Relaxed structures: Fm-3m RbCl(110) on Pmn21 AgCd2GaS4(100)

3 cells of RbCl(110) on 2 of AgCd2GaS4(100), with [001] along [001]; the film is strained by +0.9% and −0.7% in the plane and +0.4% along its normal. The learned potential PET-MAD placed the film on the substrate, for up to three pairs of terminations. DFT then relaxed up to 6 Å on each side of the interface, with the rest of the substrate held and the rest of the film rigid, and the same atoms of each slab alone.

The interface (12 Ag, 24 Cd, 24 Cl, 12 Ga, 24 Rb and 48 S atoms), relaxed in r2SCAN+rVV10:
144
Lattice="6.6091 0 0 0 13.8047 0 0 0 56" pbc="T T F"
S 2.684 4.896 7.267
S 2.684 11.798 7.267
S 5.941 2.275 7.826
S 5.941 9.177 7.826
Cd 0.461 4.504 8.122
Cd 0.461 11.406 8.122
Cd 3.536 2.828 8.195
Cd 3.536 9.73 8.195
Ag 3.234 5.634 9.611
Ag 3.234 12.536 9.611
Ga 0.045 1.249 9.707
S 2.342 1.209 9.704
S 5.837 6.006 9.718
S 2.342 8.111 9.704
Ga 0.045 8.152 9.707
S 5.837 12.908 9.718
S 5.892 2.262 11.622
S 5.892 9.165 11.622
Cd 0.034 4.694 11.726
Cd 0.034 11.596 11.726
Cd 3.35 2.215 11.784
Cd 3.35 9.117 11.784
S 2.581 4.654 11.882
S 2.581 11.557 11.882
S 2.542 0.928 13.783
Ag 0.008 1.112 13.783
Ga 3.316 5.688 13.783
S 5.591 5.676 13.783
S 2.542 7.831 13.783
Ag 0.008 8.015 13.783
Ga 3.316 12.591 13.783
S 5.591 12.578 13.783
S 2.567 4.667 15.68
S 2.567 11.569 15.68
Cd 3.335 2.244 15.795
Cd 0.03 4.659 15.839
Cd 3.335 9.146 15.795
Cd 0.03 11.561 15.839
S 5.872 2.236 15.955
S 5.872 9.138 15.955
Ga 0.011 1.214 17.851
S 2.287 1.226 17.851
Ag 3.312 5.79 17.851
S 5.847 5.974 17.851
Ga 0.011 8.116 17.851
S 2.287 8.129 17.851
Ag 3.312 12.692 17.851
S 5.847 12.876 17.851
S 5.872 2.236 19.747
S 5.872 9.138 19.747
Cd 3.335 2.244 19.907
Cd 0.03 4.659 19.862
Cd 3.335 9.146 19.907
Cd 0.03 11.561 19.862
S 2.567 4.667 20.022
S 2.567 11.569 20.022
S 2.542 0.928 21.919
Ag 0.008 1.112 21.919
Ga 3.316 5.688 21.919
S 5.591 5.676 21.919
S 2.542 7.831 21.919
Ag 0.008 8.015 21.919
Ga 3.316 12.591 21.919
S 5.591 12.578 21.919
S 2.567 4.667 23.815
S 2.567 11.569 23.815
Cd 3.335 2.244 23.93
Cd 3.335 9.146 23.93
Cd 0.03 4.659 23.975
Cd 0.03 11.561 23.975
S 5.872 2.236 24.09
S 5.872 9.138 24.09
Ga 0.025 1.196 25.956
S 2.304 1.225 26.019
Ag 3.316 5.857 25.953
S 5.864 5.963 25.991
Ga 0.007 8.109 25.964
S 2.28 8.191 26.008
Ag 3.304 12.665 26.033
S 5.862 12.85 25.987
S 5.831 2.269 27.801
S 5.815 9.161 27.828
Cd 0.049 4.684 28.04
Cd 0.066 11.546 28.002
S 2.593 4.626 28.073
Cd 3.276 2.191 28.183
Cd 3.279 9.054 28.184
S 2.617 11.537 28.259
Ag 0.507 0.798 29.302
Ag 0.162 7.478 29.375
Ga 3.383 5.69 29.944
Ga 3.513 12.719 29.985
S 5.741 12.639 30.052
S 5.605 5.431 30.21
S 2.513 7.755 30.16
S 2.731 0.984 30.355
Cl 2.51 4.328 31.618
Rb 6.27 2.655 32.024
Cl 3.03 11.635 32.08
Rb 6.429 11.131 32.63
Rb 0.769 6.847 32.823
Cl 4.251 7.09 33.149
Cl 6.392 0.009 34.594
Rb 3.088 0.004 34.721
Cl 0.132 4.381 34.812
Rb 3.442 4.651 34.855
Rb 3.495 9.332 34.943
Cl 0.286 9.251 35.041
Cl 3.259 2.323 37.168
Rb 6.564 2.323 37.168
Cl 3.259 6.924 37.168
Rb 6.564 6.924 37.168
Cl 3.259 11.526 37.168
Rb 6.564 11.526 37.168
Rb 3.259 0.022 39.494
Cl 6.564 0.022 39.494
Rb 3.259 4.623 39.494
Cl 6.564 4.623 39.494
Rb 3.259 9.225 39.494
Cl 6.564 9.225 39.494
Cl 3.259 2.323 41.821
Rb 6.564 2.323 41.821
Cl 3.259 6.924 41.821
Rb 6.564 6.924 41.821
Cl 3.259 11.526 41.821
Rb 6.564 11.526 41.821
Rb 3.259 0.022 44.147
Cl 6.564 0.022 44.147
Rb 3.259 4.623 44.147
Cl 6.564 4.623 44.147
Rb 3.259 9.225 44.147
Cl 6.564 9.225 44.147
Cl 3.263 2.324 46.531
Rb 6.571 2.324 46.501
Cl 3.263 6.926 46.531
Rb 6.571 6.926 46.501
Cl 3.263 11.527 46.531
Rb 6.571 11.527 46.501
Rb 3.256 0.019 48.724
Cl 6.562 0.026 48.733
Rb 3.256 4.621 48.724
Cl 6.562 4.628 48.733
Rb 3.256 9.223 48.724
Cl 6.562 9.229 48.733

The strained slab of Fm-3m RbCl(110) alone (24 Cl and 24 Rb atoms), relaxed in r2SCAN+rVV10:
48
Lattice="6.6091 0 0 0 13.8047 0 0 0 30.24" pbc="T T F"
Cl 3.252 2.324 7.04
Cl 3.254 6.925 7.041
Cl 3.265 11.526 7.037
Rb 6.552 2.324 7.071
Rb 6.561 6.921 7.072
Rb 6.573 11.523 7.07
Rb 3.264 0.02 9.265
Cl 6.566 0.024 9.268
Rb 3.26 4.622 9.271
Cl 6.562 4.625 9.269
Rb 3.257 9.224 9.267
Cl 6.561 9.227 9.268
Cl 3.259 2.323 11.638
Rb 6.564 2.323 11.638
Cl 3.259 6.924 11.638
Rb 6.564 6.924 11.638
Cl 3.259 11.526 11.638
Rb 6.564 11.526 11.638
Rb 3.259 0.022 13.964
Cl 6.564 0.022 13.964
Rb 3.259 4.623 13.964
Cl 6.564 4.623 13.964
Rb 3.259 9.225 13.964
Cl 6.564 9.225 13.964
Cl 3.259 2.323 16.29
Rb 6.564 2.323 16.29
Cl 3.259 6.924 16.29
Rb 6.564 6.924 16.29
Cl 3.259 11.526 16.29
Rb 6.564 11.526 16.29
Rb 3.259 0.022 18.616
Cl 6.564 0.022 18.616
Rb 3.259 4.623 18.616
Cl 6.564 4.623 18.616
Rb 3.259 9.225 18.616
Cl 6.564 9.225 18.616
Cl 3.263 2.324 21
Rb 6.571 2.324 20.971
Cl 3.263 6.926 21
Rb 6.571 6.926 20.971
Cl 3.263 11.527 21
Rb 6.571 11.527 20.971
Rb 3.256 0.019 23.194
Cl 6.562 0.026 23.203
Rb 3.256 4.621 23.194
Cl 6.562 4.628 23.203
Rb 3.256 9.223 23.194
Cl 6.562 9.229 23.203

The interface (12 Ag, 24 Cd, 24 Cl, 12 Ga, 24 Rb and 48 S atoms), relaxed in r2SCAN+rVV10:
144
Lattice="6.6091 0 0 0 13.8047 0 0 0 56" pbc="T T F"
S 2.26 1.436 7.368
S 2.26 8.338 7.368
S 5.91 5.937 7.465
S 5.91 12.839 7.465
Ga 0.283 0.88 8.095
Ag 3.529 6.31 8.077
Ga 0.283 7.782 8.095
Ag 3.529 13.212 8.077
Cd 3.299 2.227 9.521
S 5.863 2.232 9.548
Cd 0.031 4.655 9.498
Cd 3.299 9.129 9.521
S 5.863 9.135 9.548
Cd 0.031 11.557 9.498
S 2.572 4.667 9.751
S 2.572 11.569 9.751
S 2.583 0.945 11.617
S 5.599 5.622 11.621
Ga 3.32 5.684 11.645
S 2.583 7.848 11.617
S 5.599 12.524 11.621
Ga 3.32 12.586 11.645
Ag 0.047 1.029 11.71
Ag 0.047 7.931 11.71
S 2.567 4.667 13.536
S 2.567 11.569 13.536
Cd 3.335 2.244 13.651
Cd 0.03 4.659 13.696
Cd 3.335 9.146 13.651
Cd 0.03 11.561 13.696
S 5.872 2.236 13.811
S 5.872 9.138 13.811
Ga 0.011 1.214 15.707
S 2.287 1.226 15.707
Ag 3.312 5.79 15.707
S 5.847 5.974 15.707
Ga 0.011 8.116 15.707
S 2.287 8.129 15.707
Ag 3.312 12.692 15.707
S 5.847 12.876 15.707
S 5.872 2.236 17.603
S 5.872 9.138 17.603
Cd 0.03 4.659 17.719
Cd 0.03 11.561 17.719
Cd 3.335 2.244 17.763
Cd 3.335 9.146 17.763
S 2.567 4.667 17.879
S 2.567 11.569 17.879
S 2.542 0.928 19.775
Ag 0.008 1.112 19.775
Ga 3.316 5.688 19.775
S 5.591 5.676 19.775
S 2.542 7.831 19.775
Ag 0.008 8.015 19.775
Ga 3.316 12.591 19.775
S 5.591 12.578 19.775
S 2.567 4.667 21.671
S 2.567 11.569 21.671
Cd 3.335 2.244 21.786
Cd 0.03 4.659 21.831
Cd 3.335 9.146 21.786
Cd 0.03 11.561 21.831
S 5.872 2.236 21.946
S 5.872 9.138 21.946
Ga 0.011 1.214 23.842
S 2.287 1.226 23.842
Ag 3.312 5.79 23.842
S 5.847 5.974 23.842
Ga 0.011 8.116 23.842
S 2.287 8.129 23.842
Ag 3.312 12.692 23.842
S 5.847 12.876 23.842
S 5.858 2.236 25.725
S 5.881 9.2 25.734
Cd 3.346 9.156 25.84
S 2.563 4.573 25.939
Cd 0.017 4.67 25.887
Cd 0.035 11.652 25.906
Cd 3.319 2.146 25.96
S 2.585 11.568 25.986
S 2.378 7.736 27.728
Ga 3.308 5.612 27.814
Ag 6.548 1.125 27.896
S 5.583 5.757 27.906
Ga 3.356 12.562 27.892
S 2.518 0.867 27.974
Ag 6.421 8.223 28.042
S 5.647 12.488 28.077
Cd 3.668 9.196 29.207
S 2.602 4.705 29.737
S 2.625 11.42 29.697
Cd 0.094 4.514 29.841
Cd 0.162 10.977 29.823
Cd 3.378 2.304 29.896
S 5.843 2.23 30.023
S 5.728 8.812 30.424
Cl 2.36 1.724 32.308
Cl 0.451 5.81 32.252
Rb 3.947 6.302 32.254
Cl 0.585 11.385 32.538
Rb 4.001 11.125 32.586
Rb 5.528 1.684 32.981
Rb 0.674 8.572 34.42
Cl 3.983 8.62 34.637
Rb 1.34 4.062 34.74
Cl 4.575 4.134 34.812
Cl 4.573 13.235 34.931
Rb 1.336 13.309 34.852
Cl 1.059 1.769 37.066
Rb 4.363 1.769 37.066
Cl 1.059 6.37 37.066
Rb 4.363 6.37 37.066
Cl 1.059 10.972 37.066
Rb 4.363 10.972 37.066
Rb 1.059 4.069 39.393
Cl 4.363 4.069 39.393
Rb 1.059 8.671 39.393
Cl 4.363 8.671 39.393
Rb 1.059 13.272 39.393
Cl 4.363 13.272 39.393
Cl 1.059 1.769 41.719
Rb 4.363 1.769 41.719
Cl 1.059 6.37 41.719
Rb 4.363 6.37 41.719
Cl 1.059 10.972 41.719
Rb 4.363 10.972 41.719
Rb 1.059 4.069 44.045
Cl 4.363 4.069 44.045
Rb 1.059 8.671 44.045
Cl 4.363 8.671 44.045
Rb 1.059 13.272 44.045
Cl 4.363 13.272 44.045
Cl 1.062 1.77 46.429
Rb 4.371 1.77 46.399
Cl 1.062 6.372 46.429
Rb 4.371 6.372 46.399
Cl 1.062 10.973 46.429
Rb 4.371 10.973 46.399
Rb 1.056 4.067 48.623
Cl 4.361 4.074 48.632
Rb 1.056 8.668 48.623
Cl 4.361 8.675 48.632
Rb 1.056 13.27 48.623
Cl 4.361 13.277 48.632
